Relaxed structures: P-3m1 Nd2O2Se(0001) on P4/mmm K2PdCl4(100)

4 cells of Nd2O2Se(0001) on 2 of K2PdCl4(100), with [1-100] along [010]; the film is strained by +1.3% and +0.5% in the plane and −0.8% along its normal. The learned potential PET-MAD placed the film on the substrate, for up to three pairs of terminations. DFT then relaxed up to 6 Å on each side of the interface, with the rest of the substrate held and the rest of the film rigid, and the same atoms of each slab alone.

The interface (24 Cl, 12 K, 24 Nd, 24 O, 6 Pd and 12 Se atoms), relaxed in r2SCAN+rVV10:
102
Lattice="0 7.0043 0 -8.0222 0 0 0 0 56" pbc="T T F"
K -2.008 0 7.559
Cl -4.009 1.66 9.048
Cl -0.001 1.656 9.047
Cl -0.008 5.348 9.046
Cl -4.018 5.352 9.044
Pd -8.006 0.001 10.673
Pd -4.025 0.002 10.673
K -6.017 3.504 10.663
K -2.009 3.506 10.743
Cl -8.007 1.637 12.319
Cl -4.025 1.638 12.319
Cl -8.008 5.367 12.319
Cl -4.026 5.368 12.319
K -6.017 0 14.171
K -2.006 0 14.171
Cl -4.011 1.637 16.036
Cl 0 1.637 16.036
Cl -4.011 5.367 16.036
Cl 0 5.367 16.036
Pd -4.011 0 17.673
Pd 0 0 17.673
K -6.017 3.502 17.673
K -2.006 3.502 17.673
Cl -4.011 1.637 19.31
Cl 0 1.637 19.31
Cl -4.011 5.367 19.31
Cl 0 5.367 19.31
K -6.017 0 21.175
K -2.006 0 21.175
Cl -3.97 1.647 23.066
Cl -0.02 1.649 23.062
Cl -3.97 5.391 23.071
Cl -0.025 5.394 23.069
K -1.99 3.518 24.534
Pd -3.676 0.014 24.708
Pd -0.301 0.017 24.708
K -6.003 3.515 24.753
Cl -3.688 1.705 26.349
Cl -0.272 1.712 26.346
Cl -3.679 5.342 26.341
Cl -0.29 5.344 26.339
K -5.995 0.014 26.618
O -5.968 0.168 29.057
O -1.954 0.199 29.09
O -7.949 3.692 29.05
O -3.977 3.691 29.051
Nd -1.953 4.89 29.493
Nd -8.007 1.365 29.579
Nd -3.926 1.363 29.573
Nd -5.964 4.829 29.682
Se -5.965 2.507 31.616
Se -1.955 2.548 31.593
Se -7.987 6.026 31.608
Se -3.943 6.027 31.608
Nd -5.965 0.189 33.614
Nd -1.954 0.195 33.613
Nd -7.972 3.696 33.614
Nd -3.958 3.696 33.614
O -7.971 1.365 34.213
O -3.959 1.365 34.213
O -5.965 4.867 34.213
O -1.954 4.867 34.213
O -5.965 0.188 35.971
O -1.954 0.188 35.971
O -7.971 3.69 35.971
O -3.959 3.69 35.971
Nd -7.971 1.359 36.566
Nd -3.959 1.359 36.566
Nd -5.965 4.861 36.566
Nd -1.954 4.861 36.566
Se -5.965 2.527 38.577
Se -1.954 2.527 38.577
Se -7.971 6.029 38.577
Se -3.959 6.029 38.577
Nd -5.965 0.194 40.587
Nd -1.954 0.194 40.587
Nd -7.971 3.696 40.587
Nd -3.959 3.696 40.587
O -7.971 1.365 41.182
O -3.959 1.365 41.182
O -5.965 4.867 41.182
O -1.954 4.867 41.182
O -5.965 0.188 42.941
O -1.954 0.188 42.941
O -7.971 3.69 42.941
O -3.959 3.69 42.941
Nd -7.971 1.359 43.536
Nd -3.959 1.359 43.536
Nd -5.965 4.861 43.536
Nd -1.954 4.861 43.536
Se -5.966 2.532 45.629
Se -1.955 2.532 45.629
Se -7.971 6.034 45.629
Se -3.96 6.034 45.629
Nd -5.968 0.196 47.723
Nd -1.957 0.196 47.723
Nd -7.973 3.698 47.723
Nd -3.962 3.698 47.723
O -7.972 1.363 48.285
O -3.961 1.363 48.285
O -5.967 4.865 48.285
O -1.956 4.865 48.285

The strained slab of P-3m1 Nd2O2Se(0001) alone (24 Nd, 24 O and 12 Se atoms), relaxed in r2SCAN+rVV10:
60
Lattice="0 7.0043 0 -8.0222 0 0 0 0 33.6" pbc="T T F"
O -5.962 0.176 7.269
O -1.951 0.176 7.269
O -7.968 3.678 7.269
O -3.957 3.678 7.269
Nd -7.968 1.344 7.832
Nd -3.957 1.344 7.832
Nd -5.962 4.846 7.832
Nd -1.951 4.846 7.832
Se -5.962 2.514 9.851
Se -1.951 2.514 9.851
Se -7.968 6.016 9.851
Se -3.957 6.016 9.851
Nd -5.963 0.181 11.863
Nd -1.951 0.181 11.863
Nd -7.968 3.683 11.863
Nd -3.957 3.683 11.863
O -7.968 1.354 12.46
O -3.957 1.354 12.46
O -5.963 4.856 12.46
O -1.951 4.856 12.46
O -5.962 0.177 14.218
O -1.951 0.177 14.218
O -7.968 3.679 14.218
O -3.957 3.679 14.218
Nd -7.968 1.348 14.813
Nd -3.957 1.348 14.813
Nd -5.962 4.85 14.813
Nd -1.951 4.85 14.813
Se -5.963 2.516 16.824
Se -1.951 2.516 16.824
Se -7.968 6.018 16.824
Se -3.957 6.018 16.824
Nd -5.963 0.182 18.835
Nd -1.951 0.182 18.835
Nd -7.968 3.684 18.835
Nd -3.957 3.684 18.835
O -7.968 1.354 19.43
O -3.957 1.354 19.43
O -5.963 4.856 19.43
O -1.951 4.856 19.43
O -5.962 0.177 21.188
O -1.951 0.177 21.188
O -7.968 3.679 21.188
O -3.957 3.679 21.188
Nd -7.968 1.348 21.783
Nd -3.957 1.348 21.783
Nd -5.962 4.85 21.783
Nd -1.951 4.85 21.783
Se -5.963 2.521 23.877
Se -1.952 2.521 23.877
Se -7.969 6.023 23.877
Se -3.958 6.023 23.877
Nd -5.965 0.184 25.97
Nd -1.954 0.184 25.97
Nd -7.971 3.687 25.97
Nd -3.96 3.687 25.97
O -7.97 1.352 26.533
O -3.959 1.352 26.533
O -5.964 4.854 26.533
O -1.953 4.854 26.533
